Relaxed surfaces of LuGa2 (Cmmm)

Miller indices refer to the conventional cell with roughly a = 4.2 Å, b = 13.2 Å, c = 4.2 Å. A slab's termination, or an adsorbate's site, needn't be the most stable one. Unless it was free, the lattice is the bulk crystal's, which may come from another functional.

A (010) slab (8 Ga and 4 Lu atoms), relaxed in RPBE:
12
Lattice="4.3187 0 0 0 4.275 0 0 0 26.6569" pbc="T T F"
Ga 2.159 0 7.825
Lu 0 2.138 7.851
Ga 0 0 9.895
Ga 2.159 2.138 9.93
Lu 0 2.138 11.992
Ga 2.159 0 12.405
Ga 2.159 2.138 14.252
Lu 0 0 14.665
Ga 2.159 0 16.727
Ga 0 2.138 16.762
Lu 0 0 18.806
Ga 2.159 2.138 18.832

A (010) slab with H added as an adsorbate (16 Ga, 1 H and 8 Lu atoms), relaxed in RPBE with the first 16 atoms held:
25
Lattice="4.3187 4.275 0 -4.3187 4.275 0 0 0 26.6569" pbc="T T F"
Lu 0 2.138 6.601
Ga -2.159 4.275 6.575
Ga 2.159 4.275 6.575
Lu 0 6.413 6.601
Ga 0 0 8.645
Ga 0 4.275 8.645
Ga -2.159 2.138 8.68
Ga 2.159 2.138 8.68
Lu 0 2.138 10.742
Lu 0 6.413 10.742
Ga -2.159 4.275 11.155
Ga 2.159 4.275 11.155
Ga -2.159 2.138 13.002
Ga 2.159 2.138 13.002
Lu 0 0 13.415
Lu 0 4.275 13.415
Ga 2.159 3.803 15.348
Ga -2.159 4.524 15.444
Ga -0.403 2.124 15.507
Ga 0.403 6.399 15.507
Lu 0.171 4.268 17.522
Lu 4.148 4.268 17.522
Ga -2.159 6.255 17.58
Ga -2.159 2.442 17.802
H 2.159 4.929 18.327

A (010) slab with H added as an adsorbate (16 Ga, 1 H and 8 Lu atoms), relaxed in RPBE with the first 16 atoms held:
25
Lattice="4.3187 4.275 0 -4.3187 4.275 0 0 0 26.6569" pbc="T T F"
Lu 0 2.138 6.601
Ga -2.159 4.275 6.575
Ga 2.159 4.275 6.575
Lu 0 6.413 6.601
Ga 0 0 8.645
Ga 0 4.275 8.645
Ga -2.159 2.138 8.68
Ga 2.159 2.138 8.68
Lu 0 2.138 10.742
Lu 0 6.413 10.742
Ga -2.159 4.275 11.155
Ga 2.159 4.275 11.155
Ga -2.159 2.138 13.002
Ga 2.159 2.138 13.002
Lu 0 0 13.415
Lu 0 4.275 13.415
Ga 2.159 4.275 15.367
Ga 0 2.138 15.532
Ga -2.159 4.275 15.451
Ga 0 6.413 15.532
Ga -2.159 2.415 17.575
Lu 0.26 4.275 17.611
Lu 4.058 4.275 17.611
Ga -2.159 6.135 17.575
H 2.159 4.275 18.628

A (010) slab with H added as an adsorbate (16 Ga, 1 H and 8 Lu atoms), relaxed in RPBE with the first 16 atoms held:
25
Lattice="4.3187 4.275 0 -4.3187 4.275 0 0 0 26.6569" pbc="T T F"
Lu 0 2.138 6.601
Ga -2.159 4.275 6.575
Ga 2.159 4.275 6.575
Lu 0 6.413 6.601
Ga 0 0 8.645
Ga 0 4.275 8.645
Ga -2.159 2.138 8.68
Ga 2.159 2.138 8.68
Lu 0 2.138 10.742
Lu 0 6.413 10.742
Ga -2.159 4.275 11.155
Ga 2.159 4.275 11.155
Ga -2.159 2.138 13.002
Ga 2.159 2.138 13.002
Lu 0 0 13.415
Lu 0 4.275 13.415
Ga -0.11 2.138 15.494
Ga -2.159 4.167 15.462
Ga 2.159 4.383 15.462
Ga 0.11 6.413 15.494
Ga 2.159 2.138 17.212
Lu 0 0 17.553
Lu 0 4.275 17.553
Ga -2.159 2.138 17.702
H 2.159 2.138 18.891

A (010) slab with OH added as an adsorbate (16 Ga, 1 H, 8 Lu and 1 O atoms), relaxed in RPBE with the first 16 atoms held:
26
Lattice="4.3187 4.275 0 -4.3187 4.275 0 0 0 26.6569" pbc="T T F"
Lu 0 2.138 6.601
Ga -2.159 4.275 6.575
Ga 2.159 4.275 6.575
Lu 0 6.413 6.601
Ga 0 0 8.645
Ga 0 4.275 8.645
Ga -2.159 2.138 8.68
Ga 2.159 2.138 8.68
Lu 0 2.138 10.742
Lu 0 6.413 10.742
Ga -2.159 4.275 11.155
Ga 2.159 4.275 11.155
Ga -2.159 2.138 13.002
Ga 2.159 2.138 13.002
Lu 0 0 13.415
Lu 0 4.275 13.415
Ga -0.011 2.187 15.529
Ga -2.13 4.284 15.484
Ga 2.123 4.285 15.468
Ga -0.014 6.366 15.54
Ga 2.152 2.145 17.445
Ga 2.146 6.423 17.44
Lu 4.305 4.286 17.501
Lu 0 4.276 17.918
O -0.001 4.266 19.905
H -0.098 4.351 20.857

A (010) slab with OH added as an adsorbate (16 Ga, 1 H, 8 Lu and 1 O atoms), relaxed in RPBE with the first 16 atoms held:
26
Lattice="4.3187 4.275 0 -4.3187 4.275 0 0 0 26.6569" pbc="T T F"
Lu 0 2.138 6.601
Ga -2.159 4.275 6.575
Ga 2.159 4.275 6.575
Lu 0 6.413 6.601
Ga 0 0 8.645
Ga 0 4.275 8.645
Ga -2.159 2.138 8.68
Ga 2.159 2.138 8.68
Lu 0 2.138 10.742
Lu 0 6.413 10.742
Ga -2.159 4.275 11.155
Ga 2.159 4.275 11.155
Ga -2.159 2.138 13.002
Ga 2.159 2.138 13.002
Lu 0 0 13.415
Lu 0 4.275 13.415
Ga -2.159 4.099 15.369
Ga 2.159 4.427 15.403
Ga 0.136 2.127 15.574
Ga -0.136 6.402 15.574
Ga 2.159 2.774 17.561
Ga 2.159 5.942 17.621
Lu -3.892 4.277 17.717
Lu -0.427 4.277 17.717
O -2.159 4.46 19.158
H -2.159 5.245 19.735

A (010) slab (16 Ga and 8 Lu atoms), relaxed in RPBE with the first 16 atoms held:
24
Lattice="4.3187 4.275 0 -4.3187 4.275 0 0 0 26.6569" pbc="T T F"
Lu 0 2.138 6.601
Ga -2.159 4.275 6.575
Ga 2.159 4.275 6.575
Lu 0 6.413 6.601
Ga 0 0 8.645
Ga 0 4.275 8.645
Ga -2.159 2.138 8.68
Ga 2.159 2.138 8.68
Lu 0 2.138 10.742
Lu 0 6.413 10.742
Ga -2.159 4.275 11.155
Ga 2.159 4.275 11.155
Ga -2.159 2.138 13.002
Ga 2.159 2.138 13.002
Lu 0 0 13.415
Lu 0 4.275 13.415
Ga 0.003 2.133 15.509
Ga -2.159 4.271 15.468
Ga 2.159 4.282 15.47
Ga -0.003 6.408 15.509
Lu -0.001 4.267 17.555
Ga -2.159 6.408 17.563
Ga 2.159 6.406 17.567
Lu 0.001 8.542 17.555
